Relaxed crystal structures

NaZr2VF11 (C2/m), relaxed in r2SCAN:
{"group": "C2/m", "cell": {"a": 9.171, "b": 6.752, "c": 7.802, "beta": 116.28}, "sites": [["Na", "2a", 0, 0, 0], ["Zr", "4i", 0.496, 0, 0.7657], ["V", "2c", 0, 0, 0.5], ["F", "2d", 0, 0.5, 0.5], ["F", "4g", 0, 0.3287, 0], ["F", "4i", 0.2499, 0, 0.6472], ["F", "4i", 0.266, 0, 0.1078], ["F", "8j", 0.013, 0.2055, 0.3085]]}

YZrF7 (Cmcm), relaxed in r2SCAN:
{"group": "Cmcm", "cell": {"a": 6.823, "b": 10.844, "c": 8.53}, "sites": [["Zr", "4c", 0, 0.1978, 0.25], ["Y", "4c", 0, 0.8038, 0.25], ["F", "4c", 0, 0.007, 0.25], ["F", "8g", 0.294, 0.1441, 0.25], ["F", "8g", 0.1811, 0.3514, 0.25], ["F", "8f", 0, 0.1971, 0.0101]]}

LuMnZrF9 (P3m1), relaxed in r2SCAN:
{"group": "P3m1", "cell": {"a": 5.898, "c": 7.238}, "sites": [["Zr", "1a", 0, 0, 0], ["Mn", "1b", "1/3", "2/3", 0.328], ["Lu", "1c", "2/3", "1/3", 0.6443], ["F", "3d", 0.1637, 0.8363, 0.1485], ["F", "3d", 0.4979, 0.5021, 0.4885], ["F", "3d", 0.8383, 0.1617, 0.832]]}

ZrGeF6 (R3), relaxed in r2SCAN:
{"group": "R3", "cell": {"a": 5.188, "c": 17.375}, "sites": [["Zr", "3a", 0, 0, 0], ["Ge", "3a", 0, 0, 0.4825], ["F", "9b", 0.2727, 0.3376, 0.0829], ["F", "9b", 0.6811, 0.6821, 0.9435]]}

ZrGeF6 (R-3), relaxed in r2SCAN:
{"group": "R-3", "cell": {"a": 5.621, "c": 14.964}, "sites": [["Zr", "3a", 0, 0, 0], ["Ge", "3b", 0, 0, 0.5], ["F", "18f", 0.2613, 0.316, 0.0783]]}

MnZrF6 (Imma), relaxed in r2SCAN:
{"group": "Imma", "cell": {"a": 7.676, "b": 7.973, "c": 11.407}, "sites": [["Zr", "4a", 0, 0, 0], ["Mn", "4c", 0.25, 0.25, 0.25], ["F", "4e", 0, 0.25, 0.9443], ["F", "4e", 0, 0.25, 0.2956], ["F", "16j", 0.1813, 0.0629, 0.1165]]}
